Relaxed surfaces of Sb5Ga (P3m1)

Miller indices refer to the conventional cell with roughly a = 4.3 Å, c = 33.3 Å. A slab's termination, or an adsorbate's site, needn't be the most stable one. Unless it was free, the lattice is the bulk crystal's, which may come from another functional.

A (0001) slab (3 Ga and 15 Sb atoms), relaxed in r2SCAN+rVV10 with the first 12 atoms held:
18
Lattice="4.3294 0 0 -2.1647 3.7494 0 0 0 45.2505" pbc="T T F"
Sb 0 2.5 12.394
Sb 2.165 1.25 14.623
Sb 0 0 16.151
Sb 0 2.5 18.406
Sb 2.165 1.25 19.935
Sb 0 0 22.272
Ga 0 2.5 23.209
Sb 0 2.5 25.881
Ga 2.165 1.25 26.736
Sb 2.165 1.25 29.422
Ga 0 0 30.273
Sb 0 0 32.969
Sb 0 2.5 7.04
Sb 2.165 1.25 8.557
Sb 0 0 10.879
Sb 0 2.5 34.406
Sb 2.165 1.25 36.658
Sb 0 0 38.147

A (0 1 -1 10) slab (15 Ga and 75 Sb atoms), relaxed in r2SCAN+rVV10 with the first 34 atoms held:
90
Lattice="4.3294 0 0 0 50.0364 0 0 0 26.2738" pbc="T T F"
Sb 0 7.118 10.993
Sb 0 20.462 10.992
Sb 2.165 31.97 11.181
Sb 2.165 18.511 11.312
Sb 0 30.022 11.498
Sb 2.165 41.643 11.56
Ga 0 43.199 11.685
Sb 0 16.142 12.106
Sb 2.165 47.778 12.166
Sb 2.165 27.609 12.341
Sb 2.165 14.194 12.423
Ga 0 49.281 12.353
Sb 0 39.158 12.484
Sb 0 25.661 12.658
Sb 2.165 3.832 12.823
Sb 2.165 37.21 12.801
Ga 0 5.333 13.013
Sb 0 11.835 13.204
Sb 2.165 9.928 13.476
Sb 2.165 23.271 13.475
Sb 0 34.779 13.664
Sb 0 21.321 13.795
Sb 2.165 32.831 13.981
Sb 0 44.452 14.042
Ga 2.165 46.009 14.168
Sb 0 0.551 14.649
Sb 2.165 18.951 14.588
Ga 2.165 2.054 14.836
Sb 0 30.419 14.824
Sb 0 17.003 14.905
Sb 2.165 41.968 14.966
Sb 2.165 28.471 15.141
Sb 0 6.642 15.306
Sb 0 40.019 15.284
Sb 2.165 41.997 6.974
Sb 0 10.462 7.26
Sb 2.165 8.548 7.464
Sb 2.165 21.993 7.547
Sb 2.165 48.115 7.576
Sb 0 33.536 7.746
Ga 0 43.157 7.925
Sb 0 20.151 7.956
Sb 2.165 31.701 8.179
Sb 2.165 4.012 8.267
Sb 0 5.9 8.403
Ga 0 49.295 8.475
Sb 2.165 17.533 8.561
Sb 0 29.031 8.776
Sb 0 15.726 9.066
Ga 2.165 40.494 9.165
Sb 2.165 27.231 9.323
Sb 2.165 13.276 9.615
Sb 0 38.951 9.553
Sb 0 45.039 9.783
Ga 2.165 46.587 9.782
Sb 0 24.739 9.877
Sb 0 11.379 10.013
Sb 2.165 36.34 10.021
Sb 2.165 22.881 10.313
Sb 0 1.052 10.394
Sb 2.165 8.973 10.424
Ga 2.165 2.574 10.477
Sb 0 34.467 10.486
Ga 2.165 8.24 15.624
Sb 2.165 14.657 15.654
Sb 0 26.023 15.83
Sb 0 12.765 15.98
Sb 2.165 37.493 15.972
Sb 2.165 24.17 16.257
Sb 0 35.654 16.44
Sb 2.165 47.202 16.542
Ga 0 48.738 16.583
Sb 0 21.675 16.813
Ga 0 4.596 16.866
Sb 2.165 33.165 17.002
Sb 0 44.613 16.98
Ga 0 10.38 17.217
Sb 2.165 3.237 17.283
Sb 2.165 19.876 17.352
Sb 0 31.367 17.553
Sb 2.165 42.841 17.696
Sb 0 17.314 17.972
Sb 2.165 9.202 18.124
Sb 2.165 28.725 18.158
Sb 0 40.204 18.249
Sb 2.165 15.472 18.42
Ga 2.165 0.946 18.631
Sb 0 26.891 18.598
Sb 2.165 38.353 18.706
Sb 0 49.67 19.15

A (10-13) slab (18 Ga and 90 Sb atoms), relaxed in r2SCAN+rVV10 with the first 40 atoms held:
108
Lattice="8.6588 0 0 2.1647 34.9913 0 0 0 24.9311" pbc="T T F"
Sb 4.329 1.86 10.462
Sb 8.659 1.86 10.462
Ga 2.165 6.421 10.69
Ga 6.494 6.421 10.69
Sb 4.329 12.797 11.535
Sb 8.659 12.797 11.535
Sb 2.165 16.694 11.538
Sb 6.494 16.694 11.538
Sb 2.165 8.973 11.557
Sb 6.494 8.973 11.557
Sb 4.329 20.625 11.553
Sb 8.659 20.625 11.553
Sb 2.165 24.584 11.577
Sb 6.494 24.584 11.577
Sb 4.329 28.568 11.609
Sb 8.659 28.568 11.609
Sb 2.165 32.63 11.669
Sb 6.494 32.63 11.669
Ga 2.165 2.268 11.92
Ga 6.494 2.268 11.92
Sb 2.165 4.811 12.783
Sb 6.494 4.811 12.783
Sb 4.329 9.96 13.212
Sb 8.659 9.96 13.212
Sb 2.165 13.842 13.21
Sb 6.494 13.842 13.21
Sb 4.329 17.743 13.214
Sb 8.659 17.743 13.214
Sb 2.165 21.67 13.227
Sb 6.494 21.67 13.227
Ga 4.329 33.116 13.153
Ga 8.659 33.116 13.153
Sb 4.329 25.628 13.251
Sb 8.659 25.628 13.251
Sb 2.165 29.614 13.284
Sb 6.494 29.614 13.284
Sb 2.165 0.654 14.012
Sb 6.494 0.654 14.012
Ga 4.329 5.216 14.241
Ga 8.659 5.216 14.241
Sb 8.657 10.922 7.6
Sb 2.181 14.589 7.559
Sb 6.479 14.596 7.557
Sb 4.334 10.702 7.733
Sb 4.329 18.185 7.78
Sb 8.66 18.163 7.786
Sb 2.163 21.883 7.896
Sb 6.496 21.883 7.895
Sb 4.329 25.708 7.921
Sb 8.659 25.714 7.927
Sb 2.165 29.594 7.939
Sb 6.492 29.594 7.938
Sb 8.66 33.496 8.121
Sb 4.328 33.513 8.165
Sb 2.234 12.117 9.023
Sb 6.429 12.127 9.025
Ga 7.655 3.948 9.122
Sb 8.679 6.434 9.129
Sb 4.315 6.501 9.087
Ga 5.128 4.046 9.201
Sb 4.33 15.65 9.193
Sb 8.66 15.623 9.194
Sb 2.162 19.316 9.361
Sb 6.496 19.316 9.36
Sb 4.33 23.11 9.414
Sb 8.659 23.115 9.416
Sb 2.169 26.98 9.414
Sb 6.489 26.979 9.414
Sb 8.658 30.84 9.444
Sb 4.33 30.84 9.451
Ga 2.141 34.276 9.504
Ga 6.517 34.275 9.499
Ga 8.643 9.235 9.644
Sb 4.336 7.786 15.181
Sb 8.659 7.805 15.181
Sb 2.185 27.314 15.31
Sb 6.472 27.312 15.31
Sb 2.158 11.536 15.361
Sb 6.506 11.542 15.362
Sb 4.328 15.423 15.391
Sb 8.659 15.423 15.394
Sb 2.164 19.346 15.416
Sb 6.493 19.347 15.416
Sb 4.329 23.313 15.411
Sb 8.658 23.317 15.421
Sb 8.658 31.222 15.401
Ga 4.365 1.166 15.484
Ga 8.624 1.165 15.484
Sb 4.33 31.557 15.558
Sb 0.34 3.706 16.454
Sb 3.987 3.704 16.454
Ga 6.493 3.705 16.533
Ga 2.016 32.549 16.472
Ga 6.643 32.549 16.475
Sb 4.329 28.753 16.715
Sb 2.172 8.789 16.766
Sb 6.496 8.784 16.774
Sb 8.657 28.586 16.76
Sb 4.332 12.764 16.858
Sb 8.661 12.77 16.879
Sb 2.166 16.683 16.886
Sb 6.492 16.682 16.885
Sb 4.329 20.62 16.89
Sb 8.658 20.616 16.891
Sb 2.168 24.597 16.879
Sb 6.489 24.595 16.88
Sb 7.197 34.755 17.718
Sb 10.126 34.755 17.72

A (01-15) slab (12 Ga and 60 Sb atoms), relaxed in r2SCAN+rVV10 with the first 32 atoms held:
72
Lattice="4.3294 0 0 -2.1647 38.0698 0 0 0 26.7004" pbc="T T F"
Sb 0 7.499 11.062
Sb 0 17.523 11.135
Sb 2.165 20.022 11.157
Sb 0 21.97 11.491
Sb 2.165 24.496 11.497
Sb 2.165 3.802 11.718
Ga 2.165 8.856 11.731
Sb 0 26.441 11.833
Sb 2.165 28.996 11.823
Sb 2.165 33.52 12.136
Sb 0 30.941 12.159
Sb 0 0.046 12.407
Ga 0 5.162 12.385
Sb 0 35.466 12.471
Ga 2.165 1.476 13.034
Sb 0 13.048 13.667
Sb 2.165 14.94 14.032
Sb 0 17.425 14.062
Sb 2.165 9.345 14.326
Sb 2.165 19.369 14.398
Sb 0 21.868 14.42
Sb 2.165 23.816 14.754
Sb 0 26.342 14.761
Sb 0 5.648 14.981
Ga 0 10.702 14.994
Sb 2.165 28.287 15.096
Sb 0 30.842 15.086
Sb 2.165 32.788 15.422
Sb 0 35.366 15.399
Ga 2.165 7.008 15.648
Sb 2.165 1.892 15.671
Sb 2.165 37.312 15.734
Sb 0 8.898 6.882
Sb 2.164 10.687 7.459
Sb 2.164 5.507 7.602
Sb 0.001 13.531 7.577
Sb 2.165 15.391 7.936
Sb 0 1.937 8.181
Sb 0 18.028 8.164
Sb 2.165 19.911 8.244
Ga 0 6.742 8.515
Sb 0 22.511 8.526
Sb 2.164 24.392 8.588
Sb 0 27.013 8.873
Sb 2.165 28.9 8.919
Ga 2.165 3.26 9.058
Sb 0 31.595 9.221
Sb 2.165 33.512 9.252
Sb 0.001 36.292 9.663
Ga 2.166 37.918 9.745
Sb 2.165 11.098 10.289
Sb 0 13.008 10.531
Sb 2.165 15.558 10.864
Ga 0 3.366 16.311
Sb 2.165 14.94 16.976
Sb 0 16.803 17.094
Sb 2.165 19.43 17.318
Sb 0 21.3 17.402
Sb 0 11.682 17.501
Sb 2.164 23.903 17.67
Sb -0.001 25.778 17.735
Sb 2.166 28.381 18.005
Sb 0.001 30.259 18.059
Ga 0 9.226 18.199
Sb 2.165 7.751 18.268
Sb 2.165 32.853 18.293
Sb 0 34.747 18.323
Sb 2.164 1.107 18.498
Sb 2.165 37.287 18.61
Ga 2.166 5.183 18.778
Ga 2.165 12.821 18.881
Sb 0.001 3.765 19.013

A (01-15) slab (12 Ga and 60 Sb atoms), relaxed in r2SCAN+rVV10 with the first 28 atoms held:
72
Lattice="4.3294 0 0 -2.1647 38.0698 0 0 0 27.3028" pbc="T T F"
Sb 2.165 3.802 11.322
Ga 2.165 8.856 11.335
Sb 0 26.441 11.437
Sb 2.165 28.996 11.427
Sb 2.165 33.52 11.74
Sb 0 30.941 11.763
Sb 0 0.046 12.012
Ga 0 5.162 11.989
Sb 0 35.466 12.075
Ga 2.165 1.476 12.638
Sb 0 13.048 13.271
Sb 2.165 14.94 13.636
Sb 0 17.425 13.667
Sb 2.165 9.345 13.93
Sb 2.165 19.369 14.002
Sb 0 21.868 14.024
Sb 2.165 23.816 14.358
Sb 0 26.342 14.365
Sb 0 5.648 14.586
Ga 0 10.702 14.598
Sb 2.165 28.287 14.7
Sb 0 30.842 14.691
Sb 2.165 32.788 15.026
Sb 0 35.366 15.003
Sb 2.165 1.892 15.275
Ga 2.165 7.008 15.252
Sb 2.165 37.312 15.338
Ga 0 3.323 15.901
Sb 2.165 5.431 7.179
Sb 0 13.251 7.214
Sb 2.165 15.126 7.446
Sb 0 17.912 7.577
Sb 0 1.868 7.784
Sb 2.165 19.77 7.838
Sb 0 22.507 7.965
Sb 2.165 24.388 8.297
Ga 0 6.277 8.367
Sb 0 26.996 8.466
Sb 2.165 28.887 8.536
Ga 2.165 3.163 8.676
Sb 0 31.587 8.822
Sb 2.165 33.501 8.857
Sb 0 36.251 9.262
Ga 2.165 37.864 9.357
Sb 2.165 10.751 9.464
Sb 0 12.56 10.077
Sb 2.165 15.293 10.347
Sb 0 17.233 10.464
Sb 0 7.474 10.712
Sb 2.165 19.897 10.768
Sb 0 21.838 10.79
Sb 2.165 24.484 11.218
Sb 2.165 14.906 16.581
Sb 0 16.807 16.787
Sb 2.165 19.413 17.01
Sb 0 21.334 16.975
Sb 0 11.685 17.123
Sb 2.165 23.919 17.304
Sb 0 25.792 17.313
Sb 2.165 28.39 17.617
Sb 0 30.268 17.655
Sb 2.165 7.751 17.866
Ga 0 9.235 17.854
Sb 2.165 32.857 17.899
Sb 0 34.752 17.921
Sb 2.165 1.105 18.107
Sb 2.165 37.286 18.219
Ga 2.165 5.186 18.364
Ga 2.165 12.836 18.517
Sb 0 3.763 18.596
Sb 0 16.883 19.744
Sb 2.165 18.762 19.924

A (01-12) slab (9 Ga and 45 Sb atoms), relaxed in r2SCAN+rVV10 with the first 20 atoms held:
54
Lattice="4.3294 0 0 0 33.9721 0 0 0 25.4115" pbc="T T F"
Sb 2.165 0.879 10.797
Sb 0 17.154 10.958
Sb 0 4.674 11.219
Sb 0 27.114 11.266
Sb 2.165 8.403 11.657
Sb 2.165 19.54 11.699
Ga 0 2.068 11.809
Sb 0 12.139 12.093
Sb 2.165 28.88 12.148
Ga 2.165 5.784 12.249
Sb 0 21.309 12.58
Ga 0 9.51 12.688
Sb 0 31.356 12.869
Sb 2.165 13.845 12.988
Sb 2.165 23.726 13.314
Sb 0 16.216 13.733
Sb 2.165 33.123 13.751
Sb 0 25.492 14.196
Sb 0 1.706 14.454
Sb 2.165 17.982 14.615
Sb 0 33.653 7.335
Sb 2.165 3.673 7.506
Sb 0 7.454 7.769
Sb 2.165 25.886 7.764
Ga 2.165 1.11 8.087
Sb 2.165 11.009 8.212
Sb 0 18.338 8.252
Sb 0 27.695 8.397
Ga 0 4.881 8.487
Sb 2.165 20.144 8.82
Ga 2.165 8.386 8.984
Sb 0 12.568 9.258
Sb 2.165 30.284 9.462
Sb 0 32.187 9.826
Sb 0 22.668 9.87
Sb 2.165 15.355 10.245
Sb 2.165 24.519 10.335
Ga 2.165 3.115 14.922
Sb 2.165 5.716 15.01
Sb 2.165 28.135 15.146
Ga 0 7.127 15.425
Sb 0 9.685 15.392
Sb 0 20.526 15.582
Sb 0 30.016 15.571
Sb 2.165 12.967 15.895
Sb 2.165 22.381 16.036
Sb 0 14.737 16.462
Sb 2.165 32.532 16.664
Ga 2.165 10.379 17.039
Sb 0 25.01 17.087
Sb 0 0.371 17.154
Sb 2.165 17.372 17.493
Sb 2.165 26.818 17.73
Sb 0 19.149 18.17

A (0 1 -1 11) slab (15 Ga and 75 Sb atoms), relaxed in r2SCAN+rVV10 with the first 34 atoms held:
90
Lattice="4.3294 0 0 -2.1647 52.9041 0 0 0 25.8232" pbc="T T F"
Sb 0 41.879 10.927
Sb 0 51.49 10.936
Sb 2.165 30.413 11.23
Sb 2.165 39.948 11.335
Sb 0 28.482 11.638
Sb 0 5.879 11.836
Ga 2.165 7.44 11.889
Sb 2.165 49.103 11.912
Sb 0 12.036 12.154
Ga 2.165 13.546 12.27
Sb 0 37.599 12.264
Sb 0 47.172 12.32
Sb 0 18.151 12.525
Sb 2.165 26.163 12.53
Ga 2.165 19.659 12.644
Sb 2.165 35.665 12.675
Sb 2.165 3.44 12.876
Sb 0 24.27 12.891
Sb 0 1.509 13.285
Sb 2.165 44.802 13.275
Sb 0 33.336 13.579
Sb 0 42.871 13.683
Sb 2.165 31.405 13.987
Sb 2.165 8.802 14.185
Ga 0 10.363 14.237
Sb 0 52.026 14.261
Sb 2.165 14.959 14.503
Ga 0 16.469 14.618
Sb 2.165 40.521 14.612
Sb 2.165 50.095 14.669
Sb 2.165 21.074 14.873
Sb 0 29.085 14.878
Ga 0 22.582 14.992
Sb 0 38.588 15.023
Sb 0 6.167 7.132
Sb 0 0.073 7.246
Sb 2.165 43.261 7.42
Sb 0 12.16 7.57
Ga 2.165 1.539 7.65
Sb 0 31.746 7.719
Sb 0 41.442 7.92
Ga 2.165 7.353 8.036
Sb 0 18.182 7.966
Sb 2.165 20.082 7.98
Sb 2.165 29.921 8.197
Sb 0 50.331 8.309
Ga 2.165 13.386 8.405
Sb 2.165 38.838 8.651
Sb 0 27.33 8.979
Sb 2.165 48.551 8.953
Sb 2.165 25.482 9.318
Sb 0 37.061 9.268
Ga 0 4.765 9.393
Sb 2.165 3.234 9.62
Sb 0 46.1 9.6
Ga 0 10.728 9.835
Sb 2.165 9.199 9.913
Sb 2.165 34.609 9.932
Sb 2.165 44.273 10.141
Sb 0 0.437 10.22
Sb 2.165 15.282 10.219
Ga 0 16.815 10.238
Sb 0 23.204 10.218
Sb 0 32.76 10.443
Sb 2.165 21.294 10.568
Sb 0 6.206 15.022
Sb 2.165 27.204 15.301
Sb 0 47.663 15.479
Sb 2.165 4.404 15.593
Sb 2.165 36.168 15.83
Ga 2.165 12.849 16.024
Sb 2.165 45.839 16.008
Sb 0 1.947 16.192
Sb 0 34.333 16.329
Ga 2.165 18.928 16.397
Ga 2.165 24.907 16.613
Sb 0 11.57 16.679
Sb 0 43.364 16.675
Sb 2.165 0.183 16.931
Sb 2.165 31.824 17.018
Sb 2.165 8.813 17.138
Sb 0 17.622 17.057
Sb 2.165 41.595 17.308
Sb 0 23.681 17.424
Sb 0 30.027 17.608
Sb 2.165 50.467 17.644
Sb 0 7.031 17.772
Sb 0 38.984 18.024
Sb 0 48.658 18.199
Sb 2.165 37.173 18.551

A (0 1 -1 10) slab (15 Ga and 75 Sb atoms), relaxed in r2SCAN+rVV10 with the first 33 atoms held:
90
Lattice="4.3294 0 0 0 50.0364 0 0 0 26.6719" pbc="T T F"
Sb 0 6.17 11.448
Sb 2.165 24.57 11.388
Ga 2.165 7.673 11.635
Sb 0 36.038 11.623
Sb 0 22.622 11.705
Sb 2.165 47.587 11.766
Sb 2.165 34.09 11.94
Sb 0 12.261 12.106
Sb 0 45.638 12.083
Ga 2.165 13.762 12.295
Sb 2.165 20.264 12.487
Sb 0 18.356 12.758
Sb 0 31.7 12.757
Sb 2.165 43.208 12.946
Sb 2.165 29.749 13.077
Sb 2.165 2.844 13.325
Sb 0 41.26 13.263
Ga 0 4.401 13.45
Sb 2.165 8.98 13.931
Sb 0 27.38 13.871
Ga 0 10.483 14.118
Sb 2.165 38.847 14.106
Sb 0 0.36 14.249
Sb 2.165 25.432 14.188
Sb 0 36.899 14.423
Sb 2.165 15.07 14.588
Sb 2.165 48.448 14.566
Ga 0 16.571 14.778
Sb 0 23.073 14.969
Sb 2.165 21.166 15.241
Sb 2.165 34.509 15.24
Sb 0 46.017 15.429
Sb 0 32.559 15.56
Sb 0 6.506 6.923
Sb 0 12.523 7.568
Sb 2.165 14.422 7.657
Ga 2.165 7.672 7.799
Sb 0 26.093 7.954
Sb 2.165 37.603 8.179
Sb 2.165 24.248 8.349
Sb 2.165 3.347 8.609
Sb 0 35.772 8.613
Sb 2.165 47.331 8.698
Sb 0 21.599 8.98
Ga 0 4.857 9.077
Sb 2.165 19.741 9.116
Ga 0 48.758 9.124
Sb 2.165 33.124 9.203
Sb 0 44.691 9.388
Sb 2.165 9.507 9.68
Sb 0 31.326 9.734
Ga 0 11.034 9.769
Sb 0 17.434 10.033
Sb 2.165 42.878 10.051
Sb 2.165 15.505 10.302
Sb 2.165 28.842 10.291
Sb 0 40.339 10.476
Sb 0 26.987 10.712
Ga 2.165 1.976 10.808
Sb 2.165 38.495 10.941
Sb 0 0.434 11.054
Sb 0 5.792 15.88
Ga 2.165 7.363 16.032
Sb 2.165 44.162 16.026
Sb 2.165 30.09 16.255
Sb 0 11.936 16.361
Sb 0 41.636 16.432
Sb 2.165 3.089 16.53
Ga 2.165 13.433 16.705
Sb 0 28.238 16.669
Sb 0 18.302 16.818
Sb 2.165 39.782 16.877
Sb 0 1.25 17.015
Sb 2.165 25.634 17.218
Sb 0 37.262 17.431
Sb 2.165 48.816 17.522
Ga 0 9.796 17.846
Ga 2.165 19.828 17.762
Sb 0 23.815 17.754
Sb 2.165 35.464 17.975
Sb 0 47 18.103
Ga 0 16.087 18.226
Sb 2.165 8.482 18.488
Sb 0 32.809 18.575
Sb 0 5.592 18.802
Sb 2.165 14.759 18.992
Sb 2.165 30.978 19.017
Sb 2.165 44.324 18.958
Sb 0 42.432 19.222
Sb 2.165 3.765 19.32

A (11-23) slab (15 Ga and 75 Sb atoms), relaxed in r2SCAN+rVV10 with the first 36 atoms held:
90
Lattice="7.4987 0 0 3.7494 33.7645 0 0 0 25.8233" pbc="T T F"
Ga 3.749 7.487 10.803
Sb 4.999 19.22 10.897
Sb 8.748 30.689 10.939
Sb 3.749 10.132 11.322
Sb 7.499 21.374 11.319
Sb 3.749 32.983 11.389
Ga 2.5 0.138 11.569
Sb 6.249 11.571 11.604
Sb 9.998 22.873 11.613
Sb 8.748 13.679 12.017
Sb 4.999 25.06 12.042
Sb 2.5 2.76 12.083
Ga 4.999 3.599 12.247
Sb 3.749 15.178 12.311
Sb 7.499 26.56 12.335
Sb 6.249 17.301 12.727
Sb 4.999 6.235 12.764
Sb 9.998 28.773 12.769
Ga 7.499 7.071 12.927
Sb 8.748 18.804 13.021
Sb 4.999 30.273 13.063
Sb 7.499 9.716 13.446
Sb 3.749 20.958 13.443
Sb 7.499 32.567 13.513
Sb 2.5 11.155 13.728
Sb 6.249 22.457 13.737
Ga 9.998 33.486 13.693
Sb 4.999 13.262 14.141
Sb 6.249 2.344 14.207
Sb 8.748 24.644 14.166
Ga 1.25 3.183 14.371
Sb 7.499 14.761 14.435
Sb 3.749 26.143 14.46
Sb 1.25 5.818 14.888
Sb 2.5 16.885 14.851
Sb 6.249 28.357 14.894
Sb 3.906 33.552 7.344
Sb 2.368 3.761 7.655
Sb 4.894 25.853 7.968
Ga 2.251 1.169 8.103
Sb 7.233 27.441 8.23
Sb 4.81 7.329 8.361
Ga 4.635 4.707 8.592
Sb 6.237 18.119 8.583
Sb 10.031 29.658 8.586
Sb 7.281 10.807 8.994
Sb 8.517 19.765 9.013
Sb 4.747 31.366 9.12
Ga 7.092 8.209 9.336
Sb 7.617 33.271 9.333
Ga 6.248 0.63 9.44
Sb 3.881 21.721 9.41
Sb 5.961 23.648 9.626
Sb 2.297 12 9.702
Sb 8.739 25.598 9.886
Sb 6.296 3.217 9.972
Sb 4.963 14.169 9.963
Sb 3.543 27.318 10.044
Ga 1.31 4.069 10.079
Sb 7.169 15.924 10.32
Sb 1.249 6.666 10.645
Sb 2.499 17.8 10.57
Sb 6.42 29.005 10.588
Ga 3.792 6.601 15.118
Sb 8.738 29.773 15.192
Sb 4.794 18.559 15.292
Sb 4.019 31.924 15.37
Ga 6.061 33.611 15.386
Sb 3.65 9.252 15.613
Sb 7.705 20.166 15.766
Sb 2.481 21.927 15.892
Ga 4.603 3.2 16.075
Sb 6.09 10.724 16.085
Sb 5.281 23.874 16.153
Sb 8.855 12.506 16.423
Sb 7.38 25.776 16.386
Sb 2.274 2.12 16.631
Sb 3.704 14.182 16.581
Ga 7.091 6.685 16.707
Sb 10.231 27.792 16.733
Sb 6.455 16.155 16.839
Sb 4.858 29.604 17.069
Sb 8.724 17.838 17.234
Sb 4.827 5.507 17.314
Sb 3.974 20.15 17.615
Sb 6.363 21.672 17.82
Sb 2.307 10.122 17.956
Sb 7.216 8.919 18.076
Sb 5.072 12.465 18.396
Sb 7.481 13.947 18.522

A (01-17) slab (12 Ga and 60 Sb atoms), relaxed in r2SCAN+rVV10 with the first 26 atoms held:
72
Lattice="4.3294 0 0 -2.1647 42.2693 0 0 0 26.0485" pbc="T T F"
Sb 2.165 24.241 11.178
Sb 0 26.217 11.207
Sb 0 5.974 11.298
Sb 2.165 19.795 11.51
Sb 0 21.769 11.542
Ga 2.165 7.42 11.746
Sb 2.165 15.41 11.795
Sb 0 17.336 11.864
Sb 2.165 2.369 12.559
Ga 0 3.879 12.957
Sb 0 11.853 13.018
Sb 0 40.056 13
Sb 2.165 42.03 13.03
Sb 0 35.538 13.39
Sb 2.165 37.512 13.421
Ga 2.165 13.297 13.469
Sb 0 31.042 13.763
Sb 2.165 33.015 13.794
Sb 0 26.569 14.117
Sb 2.165 28.545 14.146
Sb 2.165 8.302 14.237
Sb 0 22.123 14.449
Sb 2.165 24.097 14.481
Ga 0 9.748 14.685
Sb 0 17.738 14.734
Sb 2.165 19.664 14.803
Sb 0 6.976 6.955
Sb 0 30.96 7.659
Sb 2.165 32.858 7.711
Ga 2.165 7.986 8.004
Sb 2.165 28.167 8.009
Sb 2.165 3.549 8.1
Sb 0 26.303 8.163
Sb 2.165 23.682 8.326
Sb 0 21.815 8.502
Sb 0 12.848 8.597
Sb 0 17.324 8.662
Sb 2.165 19.185 8.657
Ga 0 4.959 8.775
Sb 2.165 14.708 9.02
Ga 2.165 1.72 9.953
Sb 0 0.12 10.102
Sb 2.165 9.542 10.133
Sb 0 39.618 10.097
Sb 0 35.14 10.41
Sb 2.165 37.738 10.386
Ga 0 11.021 10.507
Sb 0 30.687 10.597
Sb 2.165 33.246 10.608
Sb 2.165 28.773 10.845
Sb 0 4.824 15.604
Sb 2.165 2.074 15.686
Sb 2.165 14.675 15.802
Sb 0 0.193 15.932
Ga 2.165 6.338 16.008
Sb 0 39.933 16.078
Sb 2.165 38.08 16.318
Sb 0 35.465 16.467
Sb 0 30.945 16.72
Sb 2.165 33.605 16.658
Ga 2.165 12.344 16.853
Ga 0 16.038 17.028
Sb 2.165 29.078 17.017
Sb 0 26.443 17.126
Sb 0 10.886 17.16
Sb 2.165 24.583 17.365
Sb 0 21.865 17.482
Sb 2.165 19.989 17.687
Ga 0 8.463 18.171
Sb 0 4.116 18.434
Sb 2.165 2.216 18.567
Sb 2.165 7.092 18.61

A (0 1 -1 15) slab (18 Ga and 90 Sb atoms), relaxed in r2SCAN+rVV10 with the first 40 atoms held:
108
Lattice="4.3294 0 0 -2.1647 65.2752 0 0 0 25.3381" pbc="T T F"
Sb 2.165 15.148 10.527
Sb 0 22.366 10.585
Sb 2.165 29.624 10.577
Ga 0 10.549 10.946
Sb 2.165 9.04 11.046
Ga 0 4.446 11.457
Sb 2.165 2.935 11.559
Sb 0 56.578 11.607
Sb 2.165 49.273 11.695
Sb 2.165 20.199 11.801
Sb 0 27.449 11.807
Sb 2.165 34.708 11.795
Sb 0 41.982 11.76
Ga 2.165 63.624 11.958
Sb 0 62.071 12.131
Sb 2.165 54.725 12.289
Sb 0 18.378 12.43
Sb 2.165 40.13 12.442
Sb 0 47.421 12.377
Sb 2.165 25.597 12.488
Sb 0 32.854 12.48
Ga 2.165 13.779 12.85
Sb 0 12.27 12.949
Ga 2.165 7.677 13.36
Sb 0 6.165 13.462
Sb 2.165 59.808 13.51
Sb 0 52.503 13.599
Sb 0 23.43 13.704
Sb 2.165 30.679 13.71
Sb 0 37.939 13.699
Sb 2.165 45.212 13.663
Ga 2.165 1.579 13.861
Sb 0 0.027 14.034
Sb 0 57.955 14.193
Sb 2.165 21.608 14.334
Sb 0 43.36 14.345
Sb 2.165 50.651 14.28
Sb 0 28.827 14.392
Sb 2.165 36.085 14.384
Ga 0 17.01 14.753
Sb 2.165 2.265 6.946
Sb 0 61.672 7.428
Ga 0 3.589 7.541
Sb 2.165 28.238 8.038
Sb 2.165 42.89 8.048
Sb 0 50.211 8.009
Sb 0 20.916 8.088
Sb 0 35.594 8.088
Ga 2.165 62.975 8.148
Sb 2.165 13.482 8.194
Sb 0 11.605 8.503
Sb 0 55.726 8.533
Sb 2.165 19.091 8.595
Ga 2.165 57.185 8.702
Sb 0 41.169 8.819
Sb 2.165 48.482 8.779
Sb 0 26.535 8.857
Sb 2.165 33.871 8.862
Sb 0 5.749 9.05
Ga 2.165 7.186 9.234
Ga 2.165 1.298 9.472
Sb 2.165 53.358 9.749
Sb 2.165 65.07 9.745
Sb 0 46.018 9.828
Sb 0 17.001 9.908
Sb 2.165 24.168 9.905
Sb 0 31.424 9.907
Sb 2.165 38.739 9.879
Ga 0 60.637 9.881
Sb 2.165 59.169 10.35
Sb 0 51.596 10.535
Sb 0 36.989 10.627
Sb 2.165 44.274 10.589
Sb 2.165 15.496 14.81
Sb 2.165 9.442 15.334
Ga 0 10.976 15.299
Sb 0 62.847 15.302
Sb 2.165 55.61 15.419
Sb 0 33.778 15.546
Sb 2.165 41.058 15.519
Sb 0 48.323 15.458
Sb 2.165 26.453 15.604
Ga 0 4.707 15.748
Ga 2.165 19.492 15.945
Sb 2.165 3.178 15.966
Sb 2.165 61.119 16.105
Sb 2.165 46.585 16.226
Sb 0 53.859 16.164
Sb 0 24.67 16.321
Sb 2.165 32.023 16.289
Sb 0 39.313 16.266
Ga 2.165 13.63 16.667
Sb 0 0.559 16.93
Sb 0 18.448 16.996
Ga 2.165 7.493 17.123
Sb 0 58.664 17.086
Sb 2.165 51.405 17.207
Sb 2.165 36.874 17.322
Sb 0 44.148 17.281
Sb 0 29.595 17.358
Sb 0 12.448 17.543
Sb 0 6.295 17.939
Sb 2.165 56.956 17.948
Sb 0 64.163 17.855
Sb 0 49.687 17.998
Sb 2.165 27.868 18.124
Sb 0 35.153 18.095
Sb 2.165 42.43 18.065
